Relaxed structures: Ba4GaTaO8

In Ba4GaTaO8, every Ba atom was replaced by Ca or Pb. Each began in the structure of Ba4GaTaO8, and the atoms and the lattice relaxed within its symmetry.

Ba4GaTaO8 (Cmmm), relaxed in PBEsol (VASP):
{"group": "Cmmm", "cell": {"a": 5.73, "b": 13.131, "c": 5.72}, "sites": [["Ba", "4i", 0, 0.3525, 0], ["Ba", "4j", 0, 0.144, 0.5], ["Ga", "2a", 0, 0, 0], ["O", "4i", 0, 0.1507, 0], ["O", "4j", 0, 0.3464, 0.5], ["O", "8o", 0.245, 0.5, 0.255], ["Ta", "2c", 0, 0.5, 0.5]]}

Ca4GaTaO8 (Cmmm), unstable to distortion according to a learned potential, relaxed in PBEsol (VASP):
{"group": "Cmmm", "cell": {"a": 5.467, "b": 11.912, "c": 5.456}, "sites": [["Ca", "4i", 0, 0.3495, 0], ["Ca", "4j", 0, 0.145, 0.5], ["Ga", "2a", 0, 0, 0], ["O", "4i", 0, 0.1669, 0], ["O", "4j", 0, 0.3316, 0.5], ["O", "8o", 0.2481, 0, 0.2504], ["Ta", "2c", 0, 0.5, 0.5]]}

Pb4GaTaO8 (Cmmm), unstable to distortion according to a learned potential, relaxed in PBEsol (VASP):
{"group": "Cmmm", "cell": {"a": 5.551, "b": 12.889, "c": 5.548}, "sites": [["Ga", "2a", 0, 0, 0], ["O", "4i", 0, 0.1589, 0], ["O", "4j", 0, 0.343, 0.5], ["O", "8o", 0.2477, 0, 0.2519], ["Pb", "4i", 0, 0.345, 0], ["Pb", "4j", 0, 0.1471, 0.5], ["Ta", "2c", 0, 0.5, 0.5]]}

Pb4GaTaO8 (Cmmm), held on the lattice of Ba4GaTaO8, relaxed in r2SCAN (VASP):
{"group": "Cmmm", "cell": {"a": 5.76, "b": 13.27, "c": 5.752}, "sites": [["Ga", "2a", 0, 0, 0], ["O", "4i", 0, 0.1543, 0], ["O", "4j", 0, 0.3482, 0.5], ["O", "8o", 0.2483, 0, 0.2568], ["Pb", "4i", 0, 0.3442, 0], ["Pb", "4j", 0, 0.1403, 0.5], ["Ta", "2c", 0, 0.5, 0.5]]}

Pb4GaTaO8 (Cmmm), held on the lattice of Ba4GaTaO8, relaxed in PBEsol (VASP):
{"group": "Cmmm", "cell": {"a": 5.73, "b": 13.131, "c": 5.72}, "sites": [["Ga", "2a", 0, 0, 0], ["O", "4i", 0, 0.1558, 0], ["O", "4j", 0, 0.3461, 0.5], ["O", "8o", 0.2492, 0, 0.2557], ["Pb", "4i", 0, 0.345, 0], ["Pb", "4j", 0, 0.1424, 0.5], ["Ta", "2c", 0, 0.5, 0.5]]}
